Relaxed structures from a DFT study of the reaction BCl3(g) → BCl2* + Cl* (dissociative adsorption; the two halves go to neighbouring atoms of two dimers in one row) at whichever two nearby dimer atoms give the lowest path (bare Ge and bare Ge) on clean Ge(001)-2×1

They can include metastable forms and reference structures, such as a clean host or a free molecule. Learned potentials proposed many of the starting structures, and made any amorphous part.

A slab (BCl3Ge112H32), relaxed in r2SCAN+rVV10 with the first 64 atoms held:
148
Lattice="16.001 0 0 0 16.001 0 0 0 27.5" pbc="T T F"
H 2 0.829 6
H 6 0.829 6
H 10.001 0.829 6
H 14.001 0.829 6
H 2 3.171 6
H 6 3.171 6
H 10.001 3.171 6
H 14.001 3.171 6
H 2 4.829 6
H 6 4.829 6
H 10.001 4.829 6
H 14.001 4.829 6
H 2 7.171 6
H 6 7.171 6
H 10.001 7.171 6
H 14.001 7.171 6
H 2 8.83 6
H 6 8.83 6
H 10.001 8.83 6
H 14.001 8.83 6
H 2 11.172 6
H 6 11.172 6
H 10.001 11.172 6
H 14.001 11.172 6
H 2 12.83 6
H 6 12.83 6
H 10.001 12.83 6
H 14.001 12.83 6
H 2 15.172 6
H 6 15.172 6
H 10.001 15.172 6
H 14.001 15.172 6
Ge 2 2 7
Ge 6 2 7
Ge 10.001 2 7
Ge 14.001 2 7
Ge 2 6 7
Ge 6 6 7
Ge 10.001 6 7
Ge 14.001 6 7
Ge 2 10.001 7
Ge 6 10.001 7
Ge 10.001 10.001 7
Ge 14.001 10.001 7
Ge 2 14.001 7
Ge 6 14.001 7
Ge 10.001 14.001 7
Ge 14.001 14.001 7
Ge 0 2 8.414
Ge 4 2 8.414
Ge 8.001 2 8.414
Ge 12.001 2 8.414
Ge 0 6 8.414
Ge 4 6 8.414
Ge 8.001 6 8.414
Ge 12.001 6 8.414
Ge 0 10.001 8.414
Ge 4 10.001 8.414
Ge 8.001 10.001 8.414
Ge 12.001 10.001 8.414
Ge 0 14.001 8.414
Ge 4 14.001 8.414
Ge 8.001 14.001 8.414
Ge 12.001 14.001 8.414
Ge 0.005 0.004 9.84
Ge 4.063 0.002 9.834
Ge 7.986 0.003 9.832
Ge 12.07 0 9.825
Ge 4.012 3.999 9.824
Ge 7.945 3.993 9.815
Ge 12.011 3.997 9.821
Ge 15.927 3.991 9.814
Ge 4.057 8.002 9.818
Ge 7.993 8.005 9.817
Ge 12.056 8.002 9.821
Ge 15.961 8.013 9.807
Ge 4.016 11.996 9.83
Ge 7.941 12.001 9.824
Ge 12.019 12.001 9.825
Ge 15.948 11.996 9.834
Ge 10.038 0.001 11.145
Ge 1.952 3.966 11.126
Ge 9.97 3.994 11.142
Ge 2.001 8.022 11.104
Ge 10.03 7.996 11.147
Ge 9.974 11.999 11.143
Ge 2.048 0.025 11.187
Ge 1.979 11.993 11.171
Ge 6.026 0.012 11.346
Ge 14.039 0.003 11.333
Ge 5.984 3.978 11.311
Ge 13.964 3.992 11.323
Ge 6.034 8.005 11.31
Ge 14.02 8.004 11.327
Ge 5.975 12.005 11.334
Ge 13.976 12.006 11.334
Ge 1.938 6.01 12.42
Ge 10.01 1.999 12.539
Ge 9.988 5.992 12.529
Ge 10.003 9.999 12.532
Ge 10.006 13.999 12.53
Ge 2.047 2.025 12.603
Ge 2.029 9.97 12.565
Ge 2.007 13.998 12.551
Ge 6.045 5.989 12.729
Ge 5.993 2.011 12.825
Ge 14.017 2 12.796
Ge 13.979 5.997 12.773
Ge 6.031 9.996 12.785
Ge 13.994 10.004 12.793
Ge 6.011 14.005 12.798
Ge 14.009 14.005 12.799
Ge 3.879 6.037 13.854
Ge 11.925 1.875 14.131
Ge 8.096 2.14 14.133
Ge 0.095 2.157 14.148
Ge 0.07 5.832 14.079
Ge 8.086 5.868 14.13
Ge 11.901 6.126 14.119
Ge 11.909 9.869 14.131
Ge 0.085 10.15 14.136
Ge 8.102 10.128 14.133
Ge 0.097 13.892 14.143
Ge 8.099 13.874 14.129
Ge 11.916 14.132 14.129
Ge 3.929 14.154 14.142
Ge 3.929 1.947 14.228
Ge 3.968 9.925 14.155
Ge 1 0.028 14.919
Ge 8.992 0.008 14.913
Ge 11.008 3.999 14.917
Ge 0.848 7.975 14.913
Ge 8.981 7.994 14.921
Ge 11.015 12.003 14.914
Ge 3.02 12.037 14.961
Ge 3.073 4.126 15.141
Ge 3.308 7.866 15.354
Ge 11.38 0.002 15.741
Ge 11.379 7.994 15.747
Ge 8.625 12.003 15.748
Ge 3.376 0.016 15.763
Ge 0.585 4.034 15.778
Ge 8.615 4.007 15.758
Ge 0.623 12.014 15.76
Cl 5.998 7.337 16.922
B 4.19 7.181 17.15
Cl 3.818 5.177 17.282
Cl 3.543 7.888 18.668

A slab (BCl3Ge112H32), relaxed in r2SCAN+rVV10 with the first 64 atoms held:
148
Lattice="16.001 0 0 0 16.001 0 0 0 27.5" pbc="T T F"
H 2 0.829 6
H 6 0.829 6
H 10.001 0.829 6
H 14.001 0.829 6
H 2 3.171 6
H 6 3.171 6
H 10.001 3.171 6
H 14.001 3.171 6
H 2 4.829 6
H 6 4.829 6
H 10.001 4.829 6
H 14.001 4.829 6
H 2 7.171 6
H 6 7.171 6
H 10.001 7.171 6
H 14.001 7.171 6
H 2 8.83 6
H 6 8.83 6
H 10.001 8.83 6
H 14.001 8.83 6
H 2 11.172 6
H 6 11.172 6
H 10.001 11.172 6
H 14.001 11.172 6
H 2 12.83 6
H 6 12.83 6
H 10.001 12.83 6
H 14.001 12.83 6
H 2 15.172 6
H 6 15.172 6
H 10.001 15.172 6
H 14.001 15.172 6
Ge 2 2 7
Ge 6 2 7
Ge 10.001 2 7
Ge 14.001 2 7
Ge 2 6 7
Ge 6 6 7
Ge 10.001 6 7
Ge 14.001 6 7
Ge 2 10.001 7
Ge 6 10.001 7
Ge 10.001 10.001 7
Ge 14.001 10.001 7
Ge 2 14.001 7
Ge 6 14.001 7
Ge 10.001 14.001 7
Ge 14.001 14.001 7
Ge 0 2 8.414
Ge 4 2 8.414
Ge 8.001 2 8.414
Ge 12.001 2 8.414
Ge 0 6 8.414
Ge 4 6 8.414
Ge 8.001 6 8.414
Ge 12.001 6 8.414
Ge 0 10.001 8.414
Ge 4 10.001 8.414
Ge 8.001 10.001 8.414
Ge 12.001 10.001 8.414
Ge 0 14.001 8.414
Ge 4 14.001 8.414
Ge 8.001 14.001 8.414
Ge 12.001 14.001 8.414
Ge 4.062 0 9.82
Ge 7.99 0 9.824
Ge 12.068 0 9.82
Ge 15.988 0 9.827
Ge 4.018 4.001 9.826
Ge 7.94 4 9.825
Ge 12.014 3.999 9.822
Ge 15.944 3.999 9.821
Ge 4.066 8 9.827
Ge 7.978 8.001 9.823
Ge 12.045 8 9.824
Ge 15.989 8.001 9.827
Ge 4.018 11.999 9.826
Ge 7.94 12.002 9.824
Ge 12.014 12.002 9.821
Ge 15.943 12.002 9.821
Ge 2.033 0.001 11.144
Ge 10.041 0 11.141
Ge 1.971 4.001 11.145
Ge 9.974 4.004 11.145
Ge 2.033 8.001 11.148
Ge 1.971 12 11.144
Ge 9.974 11.996 11.144
Ge 10.015 8.001 11.151
Ge 6.026 0 11.322
Ge 14.029 0 11.333
Ge 5.974 4.009 11.334
Ge 13.974 3.992 11.32
Ge 6.029 8 11.342
Ge 14.017 8.001 11.318
Ge 5.974 11.993 11.333
Ge 13.973 12.01 11.32
Ge 2 2.001 12.535
Ge 10.003 1.999 12.529
Ge 1.999 5.999 12.536
Ge 9.95 5.995 12.525
Ge 1.999 10.003 12.538
Ge 9.949 10.006 12.526
Ge 2 14.001 12.532
Ge 10.003 14.002 12.526
Ge 5.992 1.998 12.778
Ge 14.001 2.002 12.794
Ge 6.015 5.998 12.81
Ge 14.021 5.997 12.771
Ge 6.015 10.003 12.808
Ge 14.02 10.005 12.77
Ge 5.992 14.003 12.78
Ge 14.001 14 12.796
Ge 3.914 1.872 14.128
Ge 11.913 1.853 14.134
Ge 0.088 2.129 14.13
Ge 8.079 2.119 14.107
Ge 0.09 5.867 14.137
Ge 8.109 5.901 14.146
Ge 11.906 5.992 14.063
Ge 3.915 6.131 14.128
Ge 3.917 9.871 14.128
Ge 11.905 10.011 14.063
Ge 0.088 10.131 14.137
Ge 8.108 10.099 14.146
Ge 0.089 13.869 14.129
Ge 8.081 13.88 14.106
Ge 3.912 14.13 14.127
Ge 11.911 14.15 14.133
Ge 0.988 -0.001 14.914
Ge 8.98 -0.001 14.904
Ge 10.938 3.934 14.942
Ge 3.015 4.003 14.916
Ge 0.984 7.999 14.922
Ge 3.015 11.999 14.916
Ge 10.937 12.068 14.942
Ge 8.615 8 15.34
Ge 11.132 8.001 15.262
Ge 3.378 0 15.742
Ge 8.555 3.982 15.736
Ge 3.377 8.001 15.742
Ge 8.554 12.018 15.738
Ge 11.369 0 15.75
Ge 0.622 3.995 15.75
Ge 0.622 12.004 15.75
Cl 11.945 8.002 17.303
B 8.339 7.999 17.383
Cl 8.258 6.499 18.269
Cl 8.236 9.497 18.269

A slab (BCl3Ge112H34), relaxed in r2SCAN+rVV10 with the first 64 atoms held:
150
Lattice="16.001 0 0 0 16.001 0 0 0 27.5" pbc="T T F"
H 2 0.829 6
H 6 0.829 6
H 10.001 0.829 6
H 14.001 0.829 6
H 2 3.171 6
H 6 3.171 6
H 10.001 3.171 6
H 14.001 3.171 6
H 2 4.829 6
H 6 4.829 6
H 10.001 4.829 6
H 14.001 4.829 6
H 2 7.171 6
H 6 7.171 6
H 10.001 7.171 6
H 14.001 7.171 6
H 2 8.83 6
H 6 8.83 6
H 10.001 8.83 6
H 14.001 8.83 6
H 2 11.172 6
H 6 11.172 6
H 10.001 11.172 6
H 14.001 11.172 6
H 2 12.83 6
H 6 12.83 6
H 10.001 12.83 6
H 14.001 12.83 6
H 2 15.172 6
H 6 15.172 6
H 10.001 15.172 6
H 14.001 15.172 6
Ge 2 2 7
Ge 6 2 7
Ge 10.001 2 7
Ge 14.001 2 7
Ge 2 6 7
Ge 6 6 7
Ge 10.001 6 7
Ge 14.001 6 7
Ge 2 10.001 7
Ge 6 10.001 7
Ge 10.001 10.001 7
Ge 14.001 10.001 7
Ge 2 14.001 7
Ge 6 14.001 7
Ge 10.001 14.001 7
Ge 14.001 14.001 7
Ge 0 2 8.414
Ge 4 2 8.414
Ge 8.001 2 8.414
Ge 12.001 2 8.414
Ge 0 6 8.414
Ge 4 6 8.414
Ge 8.001 6 8.414
Ge 12.001 6 8.414
Ge 0 10.001 8.414
Ge 4 10.001 8.414
Ge 8.001 10.001 8.414
Ge 12.001 10.001 8.414
Ge 0 14.001 8.414
Ge 4 14.001 8.414
Ge 8.001 14.001 8.414
Ge 12.001 14.001 8.414
Ge 4.059 0.001 9.823
Ge 7.987 0.004 9.824
Ge 12.057 0.001 9.828
Ge 15.98 0 9.829
Ge 4.018 4 9.828
Ge 7.942 4 9.827
Ge 12.014 3.997 9.823
Ge 15.944 3.999 9.822
Ge 4.059 7.999 9.823
Ge 7.98 7.999 9.819
Ge 12.053 7.999 9.821
Ge 15.986 8.001 9.826
Ge 4.012 12.002 9.823
Ge 7.953 12.001 9.822
Ge 12.024 12.004 9.817
Ge 15.941 12.002 9.823
Ge 2.028 0.001 11.144
Ge 1.971 4.001 11.147
Ge 2.03 8 11.147
Ge 10.019 7.999 11.137
Ge 1.968 12.001 11.147
Ge 9.989 12.003 11.136
Ge 10.024 -0.001 11.153
Ge 9.975 4.003 11.151
Ge 6.028 0.005 11.325
Ge 5.976 4.004 11.336
Ge 13.975 3.991 11.321
Ge 6.026 7.991 11.327
Ge 14.02 8.006 11.324
Ge 5.978 12 11.314
Ge 13.977 12.011 11.328
Ge 14.022 15.993 11.34
Ge 2.001 1.999 12.535
Ge 10 2.002 12.548
Ge 2.003 6 12.538
Ge 9.965 6.001 12.521
Ge 2.003 9.999 12.537
Ge 10.021 10.001 12.49
Ge 1.999 14.003 12.534
Ge 10.038 14.001 12.52
Ge 5.999 2 12.795
Ge 14.003 1.999 12.794
Ge 6.009 5.998 12.808
Ge 14.021 5.995 12.769
Ge 5.985 10.004 12.77
Ge 14.01 10.006 12.782
Ge 5.983 13.999 12.774
Ge 13.982 13.999 12.813
Ge 8.117 10.026 14.012
Ge 3.912 1.875 14.132
Ge 11.921 1.85 14.146
Ge 0.09 2.127 14.131
Ge 8.082 2.14 14.146
Ge 0.09 5.87 14.133
Ge 8.111 5.879 14.128
Ge 11.913 6.015 14.065
Ge 3.916 6.138 14.136
Ge 3.915 9.874 14.132
Ge 11.894 10.012 14.063
Ge 0.088 10.133 14.131
Ge 0.084 13.868 14.129
Ge 8.094 13.964 14.068
Ge 3.91 14.133 14.13
Ge 11.875 14.088 14.132
Ge 9.038 0.04 14.942
Ge 10.963 3.946 14.946
Ge 3.015 4.007 14.919
Ge 0.987 8.003 14.916
Ge 3.016 12.002 14.915
Ge 0.986 15.996 14.918
Ge 8.74 7.991 15.235
Ge 11.242 8.012 15.32
Ge 8.789 11.972 15.35
Ge 11.281 12.022 15.326
Ge 3.38 0.003 15.747
Ge 0.623 3.997 15.746
Ge 0.626 12.002 15.748
Ge 11.419 15.971 15.749
Ge 8.579 4.015 15.764
Ge 3.38 8.009 15.755
H 11.748 7.994 16.77
H 11.79 11.977 16.776
Cl 6.084 11.799 17.182
B 7.835 11.904 17.165
Cl 8.011 8.146 17.304
Cl 8.702 11.977 18.67

A slab (BCl3Ge112H32), relaxed in r2SCAN+rVV10 with the first 64 atoms held:
148
Lattice="16.001 0 0 0 16.001 0 0 0 27.5" pbc="T T F"
H 2 0.829 6
H 6 0.829 6
H 10.001 0.829 6
H 14.001 0.829 6
H 2 3.171 6
H 6 3.171 6
H 10.001 3.171 6
H 14.001 3.171 6
H 2 4.829 6
H 6 4.829 6
H 10.001 4.829 6
H 14.001 4.829 6
H 2 7.171 6
H 6 7.171 6
H 10.001 7.171 6
H 14.001 7.171 6
H 2 8.83 6
H 6 8.83 6
H 10.001 8.83 6
H 14.001 8.83 6
H 2 11.172 6
H 6 11.172 6
H 10.001 11.172 6
H 14.001 11.172 6
H 2 12.83 6
H 6 12.83 6
H 10.001 12.83 6
H 14.001 12.83 6
H 2 15.172 6
H 6 15.172 6
H 10.001 15.172 6
H 14.001 15.172 6
Ge 2 2 7
Ge 6 2 7
Ge 10.001 2 7
Ge 14.001 2 7
Ge 2 6 7
Ge 6 6 7
Ge 10.001 6 7
Ge 14.001 6 7
Ge 2 10.001 7
Ge 6 10.001 7
Ge 10.001 10.001 7
Ge 14.001 10.001 7
Ge 2 14.001 7
Ge 6 14.001 7
Ge 10.001 14.001 7
Ge 14.001 14.001 7
Ge 0 2 8.414
Ge 4 2 8.414
Ge 8.001 2 8.414
Ge 12.001 2 8.414
Ge 0 6 8.414
Ge 4 6 8.414
Ge 8.001 6 8.414
Ge 12.001 6 8.414
Ge 0 10.001 8.414
Ge 4 10.001 8.414
Ge 8.001 10.001 8.414
Ge 12.001 10.001 8.414
Ge 0 14.001 8.414
Ge 4 14.001 8.414
Ge 8.001 14.001 8.414
Ge 12.001 14.001 8.414
Ge 4.054 0.003 9.817
Ge 7.984 -0.001 9.825
Ge 12.062 -0.001 9.825
Ge 15.985 0.002 9.823
Ge 4.014 4.002 9.828
Ge 7.941 4.001 9.83
Ge 12.01 3.996 9.828
Ge 15.934 4.002 9.826
Ge 4.061 7.998 9.821
Ge 7.989 8.001 9.828
Ge 12.064 8 9.824
Ge 15.991 8 9.825
Ge 4.009 12.001 9.821
Ge 7.944 12 9.82
Ge 12.029 12.003 9.816
Ge 15.942 12.001 9.824
Ge 2.027 0.003 11.143
Ge 10.029 0 11.148
Ge 1.965 4.005 11.146
Ge 2.034 8.001 11.147
Ge 1.969 11.999 11.15
Ge 9.988 11.983 11.125
Ge 9.971 4.001 11.16
Ge 10.039 7.973 11.15
Ge 6.018 0.017 11.316
Ge 14.03 0.01 11.329
Ge 5.971 4.013 11.336
Ge 13.965 4.006 11.333
Ge 6.023 7.986 11.324
Ge 14.033 7.992 11.325
Ge 5.97 11.996 11.315
Ge 13.976 11.999 11.331
Ge 1.997 2.002 12.533
Ge 1.998 6.003 12.54
Ge 2.002 10 12.542
Ge 9.992 10.001 12.507
Ge 1.998 14.005 12.53
Ge 9.999 13.978 12.51
Ge 10.001 1.988 12.55
Ge 9.969 5.985 12.557
Ge 5.99 2.008 12.789
Ge 13.994 2.007 12.796
Ge 6.014 6.004 12.815
Ge 13.977 6.002 12.802
Ge 5.97 9.995 12.765
Ge 14.004 9.992 12.784
Ge 5.952 14.011 12.751
Ge 14.014 14.009 12.783
Ge 8.083 9.962 14.026
Ge 8.046 14.001 14.048
Ge 3.907 1.878 14.129
Ge 11.908 1.902 14.146
Ge 0.084 2.135 14.128
Ge 8.068 2.176 14.139
Ge 0.075 5.873 14.127
Ge 8.107 5.927 14.142
Ge 3.915 6.137 14.134
Ge 11.89 6.163 14.145
Ge 11.91 9.811 14.105
Ge 3.914 9.862 14.141
Ge 0.086 10.125 14.131
Ge 0.093 13.875 14.13
Ge 3.901 14.134 14.132
Ge 11.919 14.167 14.107
Ge 0.986 0.008 14.916
Ge 8.993 0.071 14.937
Ge 3.01 4.01 14.917
Ge 10.985 4.035 14.912
Ge 0.987 7.996 14.918
Ge 3.026 11.995 14.916
Ge 11.188 11.988 14.889
Ge 8.832 7.992 15.293
Ge 8.722 11.985 15.268
Ge 3.379 0.007 15.747
Ge 0.618 4.004 15.741
Ge 8.605 4.042 15.744
Ge 0.632 12 15.742
Ge 11.387 0.012 15.752
Ge 3.378 7.997 15.762
Ge 11.366 8.012 15.798
Cl 7.773 8.142 17.233
B 8.142 11.916 17.231
Cl 6.47 12.232 17.625
Cl 9.29 11.561 18.489

A slab (BCl3Ge112H32), relaxed in r2SCAN+rVV10 with the first 64 atoms held:
148
Lattice="16.001 0 0 0 16.001 0 0 0 27.5" pbc="T T F"
H 2 0.829 6
H 6 0.829 6
H 10.001 0.829 6
H 14.001 0.829 6
H 2 3.171 6
H 6 3.171 6
H 10.001 3.171 6
H 14.001 3.171 6
H 2 4.829 6
H 6 4.829 6
H 10.001 4.829 6
H 14.001 4.829 6
H 2 7.171 6
H 6 7.171 6
H 10.001 7.171 6
H 14.001 7.171 6
H 2 8.83 6
H 6 8.83 6
H 10.001 8.83 6
H 14.001 8.83 6
H 2 11.172 6
H 6 11.172 6
H 10.001 11.172 6
H 14.001 11.172 6
H 2 12.83 6
H 6 12.83 6
H 10.001 12.83 6
H 14.001 12.83 6
H 2 15.172 6
H 6 15.172 6
H 10.001 15.172 6
H 14.001 15.172 6
Ge 2 2 7
Ge 6 2 7
Ge 10.001 2 7
Ge 14.001 2 7
Ge 2 6 7
Ge 6 6 7
Ge 10.001 6 7
Ge 14.001 6 7
Ge 2 10.001 7
Ge 6 10.001 7
Ge 10.001 10.001 7
Ge 14.001 10.001 7
Ge 2 14.001 7
Ge 6 14.001 7
Ge 10.001 14.001 7
Ge 14.001 14.001 7
Ge 0 2 8.414
Ge 4 2 8.414
Ge 8.001 2 8.414
Ge 12.001 2 8.414
Ge 0 6 8.414
Ge 4 6 8.414
Ge 8.001 6 8.414
Ge 12.001 6 8.414
Ge 0 10.001 8.414
Ge 4 10.001 8.414
Ge 8.001 10.001 8.414
Ge 12.001 10.001 8.414
Ge 0 14.001 8.414
Ge 4 14.001 8.414
Ge 8.001 14.001 8.414
Ge 12.001 14.001 8.414
Ge 4.048 0.004 9.815
Ge 7.98 0.002 9.818
Ge 15.982 0.002 9.822
Ge 4.019 4.001 9.831
Ge 7.947 4 9.832
Ge 12.013 3.996 9.829
Ge 15.938 4.001 9.824
Ge 4.053 7.997 9.819
Ge 7.982 7.999 9.823
Ge 12.052 8.006 9.835
Ge 15.982 7.999 9.825
Ge 4.012 12 9.822
Ge 7.958 12 9.822
Ge 12.039 12.001 9.813
Ge 15.944 12.001 9.823
Ge 12.058 15.997 9.827
Ge 2.024 0.003 11.144
Ge 10.014 0.005 11.146
Ge 1.968 4.004 11.146
Ge 2.027 7.998 11.145
Ge 1.971 11.997 11.15
Ge 10.002 11.983 11.129
Ge 9.976 4.006 11.165
Ge 10.009 7.988 11.162
Ge 6.016 0.025 11.307
Ge 14.029 0.003 11.331
Ge 5.979 4.015 11.34
Ge 13.972 4.006 11.332
Ge 6.019 7.976 11.315
Ge 14.029 7.998 11.332
Ge 5.983 11.996 11.309
Ge 13.984 11.995 11.333
Ge 2 2.002 12.534
Ge 2.001 6.002 12.541
Ge 1.999 9.996 12.541
Ge 10.063 10.011 12.535
Ge 2.001 14.003 12.531
Ge 10.073 13.981 12.501
Ge 10.015 1.993 12.555
Ge 9.983 5.993 12.559
Ge 5.965 9.989 12.75
Ge 5.95 14.014 12.736
Ge 5.996 2.007 12.793
Ge 14.006 2.005 12.79
Ge 6.022 6.005 12.822
Ge 13.984 6.001 12.799
Ge 13.999 9.993 12.793
Ge 14.016 14.005 12.785
Ge 8.062 9.89 14.049
Ge 8.052 14.062 14.037
Ge 3.91 1.88 14.13
Ge 11.929 1.896 14.148
Ge 0.088 2.134 14.131
Ge 8.077 2.182 14.144
Ge 0.079 5.874 14.126
Ge 8.125 5.923 14.144
Ge 3.919 6.139 14.134
Ge 11.906 6.17 14.147
Ge 3.914 9.858 14.135
Ge 11.921 9.852 14.131
Ge 0.083 10.126 14.13
Ge 0.095 13.872 14.131
Ge 3.907 14.14 14.131
Ge 11.926 14.113 14.106
Ge 0.988 0.004 14.917
Ge 9.088 0.101 14.919
Ge 3.012 4.013 14.917
Ge 11.006 4.032 14.915
Ge 0.986 7.998 14.92
Ge 3.028 11.996 14.902
Ge 8.933 11.977 14.877
Ge 8.922 7.949 15.329
Ge 11.401 11.99 15.253
Ge 3.382 0.01 15.749
Ge 0.622 4.006 15.743
Ge 8.624 4.04 15.744
Ge 0.643 11.997 15.739
Ge 11.46 15.984 15.738
Ge 3.381 7.997 15.762
Ge 11.453 8.025 15.816
Cl 7.854 8.072 17.257
B 11.692 12.058 17.282
Cl 13.315 11.922 17.904
Cl 10.352 12.271 18.381

A slab (BCl3Ge112H32), relaxed in r2SCAN+rVV10 with the first 64 atoms held:
148
Lattice="16.001 0 0 0 16.001 0 0 0 27.5" pbc="T T F"
H 2 0.829 6
H 6 0.829 6
H 10.001 0.829 6
H 14.001 0.829 6
H 2 3.171 6
H 6 3.171 6
H 10.001 3.171 6
H 14.001 3.171 6
H 2 4.829 6
H 6 4.829 6
H 10.001 4.829 6
H 14.001 4.829 6
H 2 7.171 6
H 6 7.171 6
H 10.001 7.171 6
H 14.001 7.171 6
H 2 8.83 6
H 6 8.83 6
H 10.001 8.83 6
H 14.001 8.83 6
H 2 11.172 6
H 6 11.172 6
H 10.001 11.172 6
H 14.001 11.172 6
H 2 12.83 6
H 6 12.83 6
H 10.001 12.83 6
H 14.001 12.83 6
H 2 15.172 6
H 6 15.172 6
H 10.001 15.172 6
H 14.001 15.172 6
Ge 2 2 7
Ge 6 2 7
Ge 10.001 2 7
Ge 14.001 2 7
Ge 2 6 7
Ge 6 6 7
Ge 10.001 6 7
Ge 14.001 6 7
Ge 2 10.001 7
Ge 6 10.001 7
Ge 10.001 10.001 7
Ge 14.001 10.001 7
Ge 2 14.001 7
Ge 6 14.001 7
Ge 10.001 14.001 7
Ge 14.001 14.001 7
Ge 0 2 8.414
Ge 4 2 8.414
Ge 8.001 2 8.414
Ge 12.001 2 8.414
Ge 0 6 8.414
Ge 4 6 8.414
Ge 8.001 6 8.414
Ge 12.001 6 8.414
Ge 0 10.001 8.414
Ge 4 10.001 8.414
Ge 8.001 10.001 8.414
Ge 12.001 10.001 8.414
Ge 0 14.001 8.414
Ge 4 14.001 8.414
Ge 8.001 14.001 8.414
Ge 12.001 14.001 8.414
Ge 4.049 0.004 9.816
Ge 7.98 0.001 9.819
Ge 15.983 0.002 9.821
Ge 4.019 4.001 9.831
Ge 7.947 4.001 9.832
Ge 12.013 3.996 9.829
Ge 15.938 4.001 9.824
Ge 4.052 7.997 9.819
Ge 7.98 7.999 9.822
Ge 12.052 8.006 9.833
Ge 15.981 8 9.825
Ge 4.012 12.001 9.822
Ge 7.958 12 9.823
Ge 12.038 12.001 9.813
Ge 15.944 12.001 9.823
Ge 12.057 15.997 9.828
Ge 2.025 0.003 11.144
Ge 10.014 -0.001 11.148
Ge 1.968 4.004 11.146
Ge 2.027 7.999 11.145
Ge 1.971 11.999 11.149
Ge 10.003 11.981 11.131
Ge 9.977 4.003 11.165
Ge 10.009 7.982 11.158
Ge 6.017 0.023 11.309
Ge 14.031 0.005 11.329
Ge 5.98 4.014 11.341
Ge 13.972 4.007 11.33
Ge 6.018 7.977 11.315
Ge 14.027 8 11.332
Ge 5.983 11.995 11.31
Ge 13.984 11.996 11.333
Ge 2 2.002 12.534
Ge 2.001 6.002 12.541
Ge 1.999 9.998 12.54
Ge 10.055 10.003 12.527
Ge 2.001 14.004 12.532
Ge 10.079 13.977 12.508
Ge 10.012 1.99 12.553
Ge 9.981 5.99 12.559
Ge 5.952 14.013 12.739
Ge 5.995 2.006 12.794
Ge 14.005 2.006 12.789
Ge 6.022 6.006 12.823
Ge 13.984 6.001 12.797
Ge 5.964 9.989 12.751
Ge 13.994 9.995 12.795
Ge 14.019 14.008 12.782
Ge 8.063 9.89 14.046
Ge 8.053 14.063 14.04
Ge 3.909 1.88 14.131
Ge 11.927 1.899 14.144
Ge 0.087 2.134 14.13
Ge 8.078 2.182 14.144
Ge 0.078 5.874 14.126
Ge 8.125 5.924 14.145
Ge 3.919 6.14 14.135
Ge 11.906 6.172 14.145
Ge 3.912 9.859 14.135
Ge 11.909 9.854 14.127
Ge 0.082 10.126 14.128
Ge 0.094 13.872 14.13
Ge 3.906 14.14 14.133
Ge 11.936 14.119 14.111
Ge 0.986 0.004 14.917
Ge 9.09 0.103 14.923
Ge 3.012 4.013 14.916
Ge 11.004 4.035 14.913
Ge 0.985 7.998 14.919
Ge 3.025 11.997 14.905
Ge 8.937 11.977 14.875
Ge 8.92 7.952 15.331
Ge 11.405 12.008 15.251
Ge 3.38 0.011 15.75
Ge 0.621 4.006 15.742
Ge 8.623 4.041 15.745
Ge 0.638 11.997 15.739
Ge 11.464 15.99 15.737
Ge 3.379 7.997 15.762
Ge 11.451 8.025 15.814
Cl 7.847 8.067 17.257
B 11.701 11.904 17.276
Cl 13.261 12.329 17.932
Cl 10.435 11.331 18.332
